Relaxed surfaces of CuAl (Pm-3m)

Miller indices refer to the conventional cell with roughly a = 3.0 Å. A slab's termination, or an adsorbate's site, needn't be the most stable one. Unless it was free, the lattice is the bulk crystal's, which may come from another functional.

A (110) slab (5 Al and 5 Cu atoms), relaxed in r2SCAN:
10
Lattice="2.9565 0 0 0 4.1811 0 0 0 22.5022" pbc="T T F"
Al 1.478 2.091 6.949
Cu 0 0 7.076
Al 1.478 0 9.128
Cu 0 2.091 9.15
Cu 0 0 11.251
Al 1.478 2.091 11.251
Al 1.478 0 13.374
Cu 0 2.091 13.352
Cu 0 0 15.426
Al 1.478 2.091 15.553

A (110) slab with Cl added as an adsorbate (20 Al, 1 Cl and 20 Cu atoms), relaxed in r2SCAN with the first 24 atoms held:
41
Lattice="5.9129 4.1811 0 -5.9129 4.1811 0 0 0 22.5022" pbc="T T F"
Al -1.478 2.091 5.699
Al 1.478 2.091 5.699
Al -1.478 6.272 5.699
Al 1.478 6.272 5.699
Cu 0 0 5.826
Cu -2.956 4.181 5.826
Cu 0 4.181 5.826
Cu 2.956 4.181 5.826
Cu -2.956 2.091 7.9
Cu 0 2.091 7.9
Cu 2.956 2.091 7.9
Al -4.435 4.181 7.878
Al -1.478 4.181 7.878
Al 1.478 4.181 7.878
Al 4.435 4.181 7.878
Cu 0 6.272 7.9
Cu 0 0 10.001
Al -1.478 2.091 10.001
Al 1.478 2.091 10.001
Cu -2.956 4.181 10.001
Cu 0 4.181 10.001
Cu 2.956 4.181 10.001
Al -1.478 6.272 10.001
Al 1.478 6.272 10.001
Al -4.435 4.179 12.091
Al -1.478 4.181 12.12
Al 1.478 4.183 12.091
Al 4.435 4.181 12.12
Cu 0.008 6.272 12.099
Cu 2.948 6.272 12.099
Cu 0.042 2.091 12.181
Cu 2.914 2.091 12.181
Cu -5.872 4.206 14.117
Cu -2.998 4.206 14.117
Cu 0.041 4.156 14.117
Cu 2.915 4.156 14.117
Al -1.506 2.091 14.287
Al -1.45 6.272 14.287
Al 1.478 6.272 14.32
Al 1.478 2.091 14.833
Cl 1.478 2.091 16.974

A (110) slab with Cl added as an adsorbate (20 Al, 1 Cl and 20 Cu atoms), relaxed in r2SCAN with the first 24 atoms held:
41
Lattice="5.9129 4.1811 0 -5.9129 4.1811 0 0 0 22.5022" pbc="T T F"
Al -1.478 2.091 5.699
Al 1.478 2.091 5.699
Al -1.478 6.272 5.699
Al 1.478 6.272 5.699
Cu 0 0 5.826
Cu -2.956 4.181 5.826
Cu 0 4.181 5.826
Cu 2.956 4.181 5.826
Cu -2.956 2.091 7.9
Cu 0 2.091 7.9
Cu 2.956 2.091 7.9
Al -4.435 4.181 7.878
Al -1.478 4.181 7.878
Al 1.478 4.181 7.878
Al 4.435 4.181 7.878
Cu 0 6.272 7.9
Cu 0 0 10.001
Al -1.478 2.091 10.001
Al 1.478 2.091 10.001
Cu -2.956 4.181 10.001
Cu 0 4.181 10.001
Cu 2.956 4.181 10.001
Al -1.478 6.272 10.001
Al 1.478 6.272 10.001
Cu 0 2.091 12.113
Al -4.422 4.18 12.094
Al -1.491 4.182 12.094
Al 1.491 4.182 12.094
Al 4.422 4.18 12.094
Cu -2.953 6.272 12.091
Cu 2.953 6.272 12.091
Cu 0 6.272 12.355
Cu 0 0.059 14.048
Cu 0 4.122 14.048
Cu -2.956 4.181 14.143
Cu 2.956 4.181 14.143
Al -1.507 2.091 14.308
Al 1.507 2.091 14.308
Al -1.512 6.272 14.448
Al 1.512 6.272 14.448
Cl 0 6.272 16.353

A (110) slab (20 Al and 20 Cu atoms), relaxed in r2SCAN with the first 24 atoms held:
40
Lattice="5.9129 4.1811 0 -5.9129 4.1811 0 0 0 22.5022" pbc="T T F"
Al -1.478 2.091 5.699
Al 1.478 2.091 5.699
Al -1.478 6.272 5.699
Al 1.478 6.272 5.699
Cu 0 0 5.826
Cu -2.956 4.181 5.826
Cu 0 4.181 5.826
Cu 2.956 4.181 5.826
Cu -2.956 2.091 7.9
Cu 0 2.091 7.9
Cu 2.956 2.091 7.9
Al -4.435 4.181 7.878
Al -1.478 4.181 7.878
Al 1.478 4.181 7.878
Al 4.435 4.181 7.878
Cu 0 6.272 7.9
Cu 0 0 10.001
Al -1.478 2.091 10.001
Al 1.478 2.091 10.001
Cu -2.956 4.181 10.001
Cu 0 4.181 10.001
Cu 2.956 4.181 10.001
Al -1.478 6.272 10.001
Al 1.478 6.272 10.001
Cu -2.955 2.091 12.108
Cu -0.001 2.091 12.105
Cu 2.957 2.091 12.105
Al -4.435 4.179 12.122
Al -1.478 4.181 12.122
Al 1.478 4.183 12.122
Al 4.435 4.181 12.122
Cu -0.001 6.272 12.108
Cu -2.954 4.177 14.17
Cu -0.003 4.185 14.17
Cu 2.959 4.185 14.17
Cu -0.003 8.358 14.17
Al -1.474 2.091 14.308
Al 1.478 2.091 14.299
Al -1.483 6.272 14.308
Al 1.478 6.272 14.309
